Relaxed structures from a DFT study of an interstitial N2 molecule in amorphous Ga-Zn oxide (Ga:Zn = 2:1)

They can include metastable forms and reference structures, such as a clean host or a free molecule. Learned potentials proposed many of the starting structures, and made any amorphous part.

A periodic cell (Ga48N2O96Zn24), relaxed in r2SCAN:
170
Lattice="12.9038 0 0 0 12.9038 0 0 0 12.9038" pbc="T T T"
O 6.718 6.242 0.083
O 9.037 0.249 0.211
Ga 5.597 2.679 0.158
O 10.923 2.727 0.189
Zn 2.529 4.611 0.21
Ga 9.128 3.332 0.324
O 9.435 5.155 0.345
Ga 12.189 10.891 0.305
O 5.83 0.709 0.377
Ga 4.774 9.306 0.471
O 0.819 3.668 0.612
O 4.332 11.06 0.574
O 3.768 3.002 0.768
O 1.799 0.698 1.048
O 9.072 10.39 1.09
O 11.529 12.511 1.104
O 11.957 6.164 1.318
O 6.388 8.917 1.335
O 11.644 9.431 1.312
Ga 9.724 12.032 1.511
Ga 1.892 7.704 1.552
O 3.664 8.337 1.615
Ga 5.253 12.263 1.586
Ga 6.992 7.138 1.703
O 8.804 7.351 1.717
O 2.054 5.88 1.801
Ga 10.199 6.198 1.949
Zn 12.876 0.747 2.009
O 8.976 2.635 2.05
O 5.984 3.128 1.975
Zn 0.335 4.834 2.08
Ga 7.653 9.997 2.085
O 6.829 11.687 2.377
Ga 4.197 3.29 2.54
Ga 2.543 0.535 2.737
Zn 10.698 3.065 2.659
O 1.021 8.6 2.903
O 12.329 2.327 3.047
Ga 7.484 2.964 3.036
Ga 12.132 9.066 3.01
O 4.085 12.478 3.01
O 5.924 6.895 3.148
O 10.357 4.909 3.262
Ga 4.528 8.075 3.279
O 9.417 12.267 3.3
O 0.978 12.798 3.445
O 3.084 2.166 3.494
O 10.911 7.728 3.583
O 4.155 4.673 3.66
O 8.043 9.372 3.8
Ga 7.684 12.598 3.803
Zn 2.471 5.577 3.856
O 7.16 1.417 4.006
O 7.609 4.517 3.96
O 0.632 4.738 4.023
O 5.041 9.706 3.996
O 11.964 10.581 4.107
O 3.132 7.411 4.283
Zn 5.84 5.284 4.385
Zn 3.792 11.191 4.534
Ga 0.184 3.001 4.593
Ga 9.419 8.27 4.577
Zn 12.173 6.273 4.663
Ga 9.266 5.1 4.823
Ga 1.757 8.711 4.808
O 1.921 10.597 4.794
Zn 10.256 11.168 4.766
Ga 0.418 11.69 4.79
Ga 6.614 9.894 4.939
O 8.506 6.788 5.063
O 0.48 7.522 5.323
O 7.132 11.627 5.283
Ga 3.057 2.304 5.401
O 1.312 1.804 5.474
Zn 6.193 1.794 5.613
O 4.35 1.149 5.872
O 10.898 5.559 5.853
O 9.832 9.477 5.932
O 12.101 2.893 6.143
O 5.239 6.153 6.123
O 9.587 12.355 6.105
O 6.21 3.588 6.214
O 9.193 3.683 6.167
O 3.058 3.929 6.211
Zn 7.035 6.901 6.299
O 12.528 12.58 6.25
Zn 3.635 7.13 6.357
O 6.603 8.792 6.387
O 4.404 11.299 6.442
O 2.729 8.805 6.519
Ga 10.911 4.052 6.902
Ga 0.23 1.366 6.997
Ga 7.952 12.271 7.014
Zn 4.802 4.476 7.126
Ga 4.93 0 7.222
O 6.678 0.69 7.16
Ga 7.695 3.893 7.202
O 2.195 6.332 7.345
Zn 0.59 7.389 7.297
O 12.533 9.053 7.428
Ga 10.818 12.644 7.428
Ga 10.779 9.441 7.498
Ga 3.3 10.213 7.475
O 7.609 5.686 7.714
Ga 2.257 4.601 7.761
O 11.525 1.295 8.096
Ga 6.337 9.372 8.075
O 7.049 11.058 8.191
O 1.457 1.246 8.382
O 2.059 11.135 8.424
O 11.19 11.104 8.403
O 9.033 0.056 8.51
Zn 0.334 10.434 8.549
O 0.756 4.047 8.579
O 10.862 4.234 8.741
O 4.59 9.388 8.666
O 7.78 3.099 8.827
O 3.804 4.19 8.784
O 4.406 0.113 8.925
O 12.487 6.713 8.955
O 10.187 8.58 9.085
O 7.269 8.2 9.208
Zn 2.494 12.788 9.311
Ga 8.283 1.448 9.394
Ga 7.186 6.291 9.365
Ga 12.397 4.991 9.52
Zn 1.421 2.564 9.744
Zn 9.245 4.065 9.838
Ga 11.304 1.641 9.865
N 2.745 7.401 9.927
Ga 11.772 8.063 9.959
Ga 7.15 11.542 10.016
O 5.631 5.866 10.146
Ga 8.712 8.88 10.199
O 0.23 9.29 10.188
N 2.184 6.526 10.264
Zn 10.528 11.407 10.303
O 8.694 10.687 10.425
O 9.628 2.225 10.483
O 8.532 5.697 10.503
Ga 4.503 9.689 10.497
O 7.15 0.46 10.59
Zn 4.808 0.916 10.585
Ga 4.071 4.08 10.607
O 12.568 2.669 10.681
O 11.434 0.113 10.84
O 5.739 10.925 10.918
O 5.194 2.704 11.234
O 2.437 3.274 11.181
O 2.906 10.08 11.233
O 2.986 0.352 11.261
O 12.434 5.203 11.42
O 11.197 7.656 11.665
Ga 1.276 9.381 11.659
Ga 5.287 6.529 11.801
O 4.906 8.338 11.803
O 8.599 8.168 11.875
O 11.045 10.487 11.881
O 3.943 5.328 12.041
Ga 8.486 6.373 12.223
Ga 12.412 3.547 12.273
Ga 7.497 0.823 12.41
Zn 2.724 11.757 12.444
Zn 10.808 0.835 12.455
Zn 2.464 1.84 12.53
O 7.553 2.694 12.527
Ga 12.45 6.726 12.54
O 1.118 7.796 12.727
Zn 10.097 9.077 12.854
O 1.047 10.787 12.857

A periodic cell (Ga48N2O96Zn24), relaxed in HSE06:
170
Lattice="12.9038 0 0 0 12.9038 0 0 0 12.9038" pbc="T T T"
O 6.717 6.253 0.072
O 9.029 0.247 0.222
Ga 5.59 2.658 0.167
O 10.91 2.724 0.174
Zn 2.529 4.605 0.205
Ga 9.12 3.302 0.323
O 9.404 5.129 0.318
Ga 12.193 10.903 0.304
O 5.83 0.696 0.384
Ga 4.782 9.298 0.47
O 0.8 3.689 0.599
O 4.348 11.052 0.564
O 3.768 3.001 0.773
O 1.781 0.724 1.078
O 9.065 10.394 1.095
O 11.526 12.514 1.106
O 11.924 6.148 1.297
O 6.396 8.922 1.334
O 11.644 9.467 1.328
Ga 9.726 12.028 1.512
Ga 1.888 7.72 1.555
O 3.658 8.353 1.615
Ga 5.249 12.253 1.59
Ga 6.998 7.145 1.689
O 8.809 7.321 1.721
O 2.043 5.897 1.786
Ga 10.159 6.117 1.881
Zn 12.871 0.746 2.037
O 5.974 3.11 1.981
O 8.959 2.635 2.053
Zn 0.33 4.85 2.07
Ga 7.651 10.005 2.093
O 6.823 11.686 2.385
Ga 4.192 3.282 2.542
Ga 2.541 0.538 2.747
Zn 10.666 3.041 2.703
O 1.011 8.595 2.913
Ga 7.471 2.96 3.042
Ga 12.131 9.093 3.019
O 4.072 12.464 2.998
O 12.302 2.318 3.076
O 5.914 6.897 3.115
O 10.323 4.899 3.244
Ga 4.531 8.083 3.271
O 9.408 12.264 3.295
O 3.106 2.154 3.509
O 0.986 12.806 3.468
O 4.136 4.672 3.645
O 10.94 7.771 3.635
Zn 2.459 5.594 3.834
O 8.048 9.369 3.799
Ga 7.682 12.597 3.806
O 7.16 1.414 4.011
O 7.592 4.51 3.965
O 0.622 4.739 4.007
O 5.054 9.701 3.999
O 11.967 10.602 4.117
O 3.141 7.419 4.272
Zn 5.821 5.299 4.359
Zn 3.791 11.176 4.535
Ga 0.174 3.018 4.598
Ga 9.428 8.275 4.587
Zn 12.158 6.324 4.662
Ga 9.253 5.11 4.811
Ga 1.767 8.708 4.815
O 1.915 10.591 4.793
Zn 10.254 11.179 4.771
Ga 0.423 11.694 4.801
Ga 6.625 9.889 4.94
O 8.505 6.796 5.057
O 0.537 7.483 5.342
O 7.15 11.617 5.282
Ga 3.053 2.315 5.412
O 1.308 1.833 5.48
Zn 6.191 1.786 5.619
O 10.891 5.556 5.825
O 4.342 1.162 5.885
O 9.83 9.483 5.942
O 5.249 6.15 6.109
O 9.591 12.366 6.112
O 12.101 2.905 6.151
O 6.214 3.57 6.233
O 9.192 3.698 6.157
O 3.059 3.931 6.234
Zn 7.039 6.904 6.302
O 12.536 12.588 6.257
Zn 3.642 7.129 6.354
O 6.606 8.796 6.39
O 4.4 11.31 6.445
O 2.76 8.817 6.505
Ga 10.905 4.066 6.887
Ga 0.225 1.374 6.994
Ga 7.957 12.27 7.017
Zn 4.808 4.474 7.122
Ga 4.924 0.007 7.22
O 6.673 0.67 7.152
Ga 7.7 3.892 7.197
Zn 0.61 7.389 7.31
O 2.234 6.349 7.395
O 12.537 9.055 7.415
Ga 10.821 12.647 7.43
Ga 10.788 9.446 7.496
Ga 3.315 10.213 7.478
O 7.606 5.681 7.712
Ga 2.279 4.616 7.785
O 11.522 1.296 8.097
Ga 6.35 9.376 8.076
O 7.068 11.053 8.195
O 1.439 1.255 8.387
O 2.071 11.124 8.428
O 11.194 11.106 8.395
O 9.031 0.058 8.51
Zn 0.342 10.425 8.542
O 0.774 4.076 8.599
O 10.869 4.258 8.721
O 4.606 9.39 8.667
O 7.8 3.087 8.812
O 3.818 4.188 8.799
O 4.394 0.138 8.915
O 12.484 6.724 8.953
O 10.197 8.591 9.084
O 7.288 8.203 9.197
Zn 2.487 12.795 9.287
Ga 8.292 1.445 9.401
Ga 7.195 6.298 9.356
Ga 12.394 5.007 9.511
Zn 1.4 2.577 9.747
Zn 9.254 4.065 9.811
Ga 11.303 1.634 9.865
N 2.785 7.374 9.937
Ga 11.775 8.071 9.957
Ga 7.161 11.537 10.017
O 5.646 5.889 10.138
Ga 8.723 8.877 10.197
O 0.233 9.29 10.184
N 2.163 6.565 10.312
Zn 10.535 11.399 10.299
O 8.697 10.678 10.43
O 9.633 2.23 10.475
O 8.533 5.691 10.489
Ga 4.513 9.675 10.496
O 7.168 0.448 10.595
Zn 4.789 0.906 10.589
Ga 4.064 4.054 10.617
O 12.558 2.66 10.688
O 11.421 0.113 10.84
O 5.741 10.92 10.898
O 5.19 2.688 11.246
O 2.438 3.255 11.188
O 2.914 10.04 11.238
O 2.978 0.338 11.265
O 12.415 5.204 11.41
O 11.213 7.666 11.66
Ga 1.27 9.376 11.657
Ga 5.286 6.523 11.79
O 4.92 8.334 11.807
O 8.62 8.154 11.866
O 11.054 10.49 11.884
O 3.952 5.316 12.029
Ga 8.467 6.363 12.2
Ga 12.396 3.552 12.266
Ga 7.491 0.81 12.413
Zn 2.742 11.723 12.417
Zn 10.799 0.827 12.457
Zn 2.459 1.821 12.538
O 7.543 2.675 12.535
Ga 12.446 6.722 12.534
O 1.101 7.805 12.738
O 1.044 10.791 12.837
Zn 10.101 9.088 12.856
